Relaxed structures: Rh(111) on HfO2(111) (baddeleyite structure)

The metal film is strained to fit the substrate, and the learned potential PET-MAD placed it. DFT then relaxed the substrate's upper half and the film's two nearest planes, with the rest of the film rigid.

The substrate's slab alone (24 Hf and 48 O atoms), relaxed in r2SCAN+rVV10:
72
Lattice="7.2666 0 0 1.0642 13.4038 0 0 0 27.1798" pbc="T T F"
O 3.306 3.54 5.5
O 7.472 10.242 5.5
O 6.205 2.864 5.762
O 1.013 5.406 5.832
O 3.104 9.566 5.762
O 5.178 12.108 5.832
O 4.812 6.222 6.024
O 1.711 12.924 6.024
Hf 2.962 5.239 6.432
Hf 7.127 11.941 6.432
Hf 6.527 4.831 6.505
Hf 3.426 11.533 6.505
Hf 4.325 2.302 6.684
Hf 1.224 9.004 6.684
Hf 0.366 1.568 6.77
Hf 4.532 8.27 6.77
O 5.73 0.674 7.08
O 2.629 7.376 7.08
O 2.417 1.566 7.152
O 6.583 8.268 7.152
O 4.611 4.088 7.614
O 1.51 10.79 7.614
O 0.294 3.426 7.744
O 4.459 10.128 7.744
O 6.773 5.786 8.302
O 3.672 12.488 8.302
O 2.439 5.121 8.471
O 6.604 11.823 8.471
O 0.431 0.906 8.705
O 4.596 7.608 8.705
O 4.34 1.839 8.887
O 1.239 8.54 8.887
Hf 5.83 0.379 9.336
Hf 2.438 0.87 9.251
Hf 2.729 7.081 9.336
Hf 6.603 7.572 9.251
Hf 0.58 4.411 9.484
Hf 4.746 11.113 9.484
Hf 3.976 3.911 9.625
Hf 0.875 10.613 9.625
O 2.12 2.938 9.939
O 6.285 9.639 9.939
O 5.99 3.876 10.133
O 2.889 10.578 10.133
O 0.872 6.367 10.354
O 5.037 13.069 10.354
O 3.803 5.709 10.533
O 7.969 12.411 10.533
O 6.12 1.36 11.09
O 3.019 8.062 11.09
O 1.801 0.697 11.213
O 5.966 7.399 11.213
O 4.008 3.23 11.7
O 0.701 4.105 11.739
O 0.907 9.932 11.7
O 4.866 10.807 11.739
Hf 2.099 2.476 12.145
Hf 6.066 3.216 12.067
Hf 6.264 9.178 12.145
Hf 2.965 9.918 12.067
Hf 4.056 6.659 12.323
Hf 8.222 13.361 12.323
Hf 7.627 6.244 12.393
Hf 4.526 12.946 12.393
O 5.784 5.262 12.806
O 2.682 11.964 12.806
O 2.307 6.079 13.001
O 6.473 12.781 13.001
O 0.22 1.923 13.073
O 4.385 8.624 13.073
O 3.118 1.24 13.326
O 7.283 7.942 13.326

The strained film alone (64 Rh atoms), relaxed in r2SCAN+rVV10:
64
Lattice="7.2666 0 0 1.0642 13.4038 0 0 0 27.1798" pbc="T T F"
Rh 3.268 0.134 15.325
Rh 0.609 0.972 15.325
Rh 5.218 1.809 15.325
Rh 2.559 2.647 15.325
Rh 7.167 3.485 15.325
Rh 4.509 4.322 15.325
Rh 1.85 5.16 15.325
Rh 6.458 5.998 15.325
Rh 3.8 6.836 15.325
Rh 1.142 7.674 15.325
Rh 5.75 8.511 15.325
Rh 3.091 9.349 15.325
Rh 7.699 10.187 15.325
Rh 5.041 11.024 15.325
Rh 2.382 11.862 15.325
Rh 6.991 12.7 15.325
Rh 4.792 0.341 17.498
Rh 2.133 1.179 17.498
Rh 6.741 2.016 17.498
Rh 4.083 2.854 17.498
Rh 1.424 3.692 17.498
Rh 6.032 4.529 17.498
Rh 3.374 5.367 17.498
Rh 0.715 6.205 17.498
Rh 5.324 7.043 17.498
Rh 2.665 7.88 17.498
Rh 7.273 8.718 17.498
Rh 4.615 9.556 17.498
Rh 1.956 10.394 17.498
Rh 6.564 11.231 17.498
Rh 3.906 12.069 17.498
Rh 1.248 12.907 17.498
Rh 6.317 0.556 19.661
Rh 3.658 1.393 19.661
Rh 1 2.231 19.661
Rh 5.608 3.069 19.661
Rh 2.949 3.907 19.661
Rh 7.557 4.744 19.661
Rh 4.899 5.582 19.661
Rh 2.24 6.42 19.661
Rh 6.849 7.258 19.661
Rh 4.19 8.095 19.661
Rh 1.532 8.933 19.661
Rh 6.14 9.771 19.661
Rh 3.481 10.609 19.661
Rh 8.089 11.446 19.661
Rh 5.431 12.284 19.661
Rh 2.773 13.122 19.661
Rh 0.586 0.835 21.848
Rh 5.194 1.673 21.848
Rh 2.536 2.51 21.848
Rh 7.144 3.348 21.848
Rh 4.485 4.186 21.848
Rh 1.827 5.024 21.848
Rh 6.435 5.861 21.848
Rh 3.777 6.699 21.848
Rh 1.118 7.537 21.848
Rh 5.726 8.375 21.848
Rh 3.068 9.212 21.848
Rh 7.676 10.05 21.848
Rh 5.017 10.888 21.848
Rh 2.359 11.726 21.848
Rh 6.967 12.563 21.848
Rh 4.309 13.401 21.848
